Relaxed structures from a DFT study of the Rh vacancy on Rh/Si-terminated MnP-type RhSi(010)

They can include metastable forms and reference structures, such as a clean host or a free molecule. Learned potentials proposed many of the starting structures, and made any amorphous part.

A slab (Rh47Si48), relaxed in r2SCAN with the first 32 atoms held:
95
Lattice="11.0889 6.3786 0 0 12.7571 0 0 0 23" pbc="T T F"
Si 1.019 2.826 6.5
Rh 2.784 4.481 6.5
Rh 0.011 5.087 6.5
Rh 5.556 5.087 6.5
Si 3.791 6.741 6.5
Si 9.336 6.741 6.5
Si 1.019 9.205 6.5
Si 6.563 9.205 6.5
Rh 2.784 10.86 6.5
Rh 8.328 10.86 6.5
Rh 0.011 11.465 6.5
Rh 5.556 11.465 6.5
Si 3.791 13.12 6.5
Si 9.336 13.12 6.5
Si 6.563 15.584 6.5
Rh 8.328 17.238 6.5
Rh 2.761 1.897 8.045
Si 4.525 3.552 8.045
Si 1.753 6.016 8.045
Si 7.298 6.016 8.045
Rh 5.533 7.671 8.045
Rh 11.077 7.67 8.045
Rh 2.761 8.276 8.045
Rh 8.305 8.276 8.045
Si 4.525 9.931 8.045
Si 10.07 9.931 8.045
Si 1.753 12.394 8.045
Si 7.298 12.394 8.045
Rh 5.533 14.049 8.045
Rh 11.077 14.049 8.045
Rh 8.305 14.655 8.045
Si 10.07 16.309 8.045
Si 1.035 2.829 9.589
Rh 2.801 4.474 9.583
Rh 0.024 5.085 9.605
Rh 5.572 5.087 9.576
Si 3.806 6.727 9.601
Si 9.337 6.722 9.59
Si 1.021 9.22 9.612
Si 6.57 9.213 9.606
Rh 2.794 10.867 9.584
Rh 8.335 10.861 9.58
Rh 0.021 11.465 9.564
Rh 5.567 11.463 9.594
Si 3.789 13.101 9.608
Si 9.344 13.115 9.607
Si 6.563 15.589 9.609
Rh 8.336 17.232 9.585
Rh 2.757 1.892 11.138
Si 4.532 3.572 11.142
Si 1.771 6.033 11.129
Rh 11.075 7.628 11.119
Rh 5.534 7.655 11.114
Rh 2.757 8.265 11.092
Rh 8.307 8.292 11.101
Si 4.519 9.927 11.134
Si 10.038 9.93 11.135
Si 7.291 12.383 11.142
Rh 5.513 14.04 11.108
Rh 11.07 14.053 11.139
Rh 8.293 14.664 11.115
Si 10.052 16.323 11.121
Si 7.294 6.001 11.151
Si 1.743 12.365 11.22
Si 1.035 2.811 12.554
Rh 2.867 10.8 12.644
Rh 11.064 17.779 12.624
Rh 2.775 4.553 12.719
Rh 0.046 5.06 12.657
Si 3.782 6.759 12.745
Si 9.408 6.778 12.698
Si 6.612 9.194 12.724
Si 9.364 13.134 12.718
Si 6.564 15.57 12.722
Rh 5.542 5.05 12.805
Si 1.065 9.211 12.766
Rh 8.35 10.89 12.783
Rh 5.583 11.45 12.754
Si 3.72 13.052 12.776
Rh 8.307 17.276 12.784
Rh 2.642 2.103 14.078
Si 7.3 6.177 14.111
Rh 5.497 7.681 14.073
Rh 2.701 8.259 14.123
Rh 8.34 8.294 14.066
Si 4.492 9.792 14.098
Si 7.248 12.556 14.102
Rh 5.39 14.051 14.051
Rh 11.001 14.058 14.092
Rh 8.226 14.642 14.069
Si 10.051 16.195 14.092
Si 4.497 3.43 14.153
Si 1.713 6.132 14.322
Si 9.965 9.942 14.274
Si 1.181 3.863 14.844

A slab (Rh47Si48), relaxed in r2SCAN with the first 32 atoms held:
95
Lattice="11.0889 6.3786 0 0 12.7571 0 0 0 23" pbc="T T F"
Si 1.019 2.826 6.5
Rh 2.784 4.481 6.5
Rh 0.011 5.087 6.5
Rh 5.556 5.087 6.5
Si 3.791 6.741 6.5
Si 9.336 6.741 6.5
Si 1.019 9.205 6.5
Si 6.563 9.205 6.5
Rh 2.784 10.86 6.5
Rh 8.328 10.86 6.5
Rh 0.011 11.465 6.5
Rh 5.556 11.465 6.5
Si 3.791 13.12 6.5
Si 9.336 13.12 6.5
Si 6.563 15.584 6.5
Rh 8.328 17.238 6.5
Rh 2.761 1.897 8.045
Si 4.525 3.552 8.045
Si 1.753 6.016 8.045
Si 7.298 6.016 8.045
Rh 5.533 7.671 8.045
Rh 11.077 7.67 8.045
Rh 2.761 8.276 8.045
Rh 8.305 8.276 8.045
Si 4.525 9.931 8.045
Si 10.07 9.931 8.045
Si 1.753 12.394 8.045
Si 7.298 12.394 8.045
Rh 5.533 14.049 8.045
Rh 11.077 14.049 8.045
Rh 8.305 14.655 8.045
Si 10.07 16.309 8.045
Rh 2.797 10.876 9.543
Rh 5.577 11.472 9.548
Si 1.035 2.83 9.619
Rh 2.8 4.477 9.577
Rh 0.032 5.067 9.596
Rh 5.562 5.1 9.603
Si 3.795 6.727 9.644
Si 9.324 6.738 9.623
Si 1.018 9.233 9.57
Si 6.585 9.198 9.614
Rh 8.348 10.859 9.606
Rh 0.014 11.467 9.585
Si 3.804 13.112 9.597
Si 9.343 13.104 9.605
Si 6.557 15.608 9.616
Rh 8.331 17.242 9.597
Rh 2.743 8.375 11.041
Rh 2.751 1.918 11.133
Si 1.801 5.975 11.148
Rh 11.069 7.647 11.112
Rh 5.497 7.721 11.098
Rh 8.293 8.277 11.131
Si 4.545 10.007 11.101
Si 1.745 12.378 11.122
Si 7.285 12.387 11.141
Rh 5.526 14.044 11.08
Rh 11.085 14.015 11.088
Rh 8.297 14.66 11.116
Si 10.056 16.307 11.124
Si 4.485 3.57 11.174
Si 7.239 6.014 11.152
Si 10.085 9.935 11.154
Rh 5.645 11.494 12.647
Si 1.103 2.826 12.706
Si 9.332 6.721 12.706
Si 1.075 9.18 12.663
Rh 2.772 10.868 12.724
Si 3.827 13.105 12.725
Si 9.402 13.119 12.696
Rh 5.455 4.907 12.834
Rh 0.189 5.083 12.795
Si 6.451 9.222 12.808
Rh 8.401 10.862 12.755
Rh 0.005 11.417 12.754
Si 6.529 15.541 12.755
Rh 8.305 17.247 12.757
Rh 2.658 6.677 13.242
Si 3.775 8.8 13.24
Rh 0.059 7.621 14.004
Rh 11.01 7.658 14.039
Rh 8.151 8.234 14.036
Rh 2.685 1.857 14.105
Rh 5.32 7.352 14.079
Si 10.034 9.733 14.072
Si 1.716 12.476 14.116
Si 7.31 12.485 14.098
Rh 5.497 13.962 14.101
Rh 8.284 14.621 14.056
Si 10.071 16.128 14.096
Si 7.308 6.097 14.155
Si 4.57 3.257 14.418
Si 3.995 5.479 14.667
Si 1.258 5.702 14.81
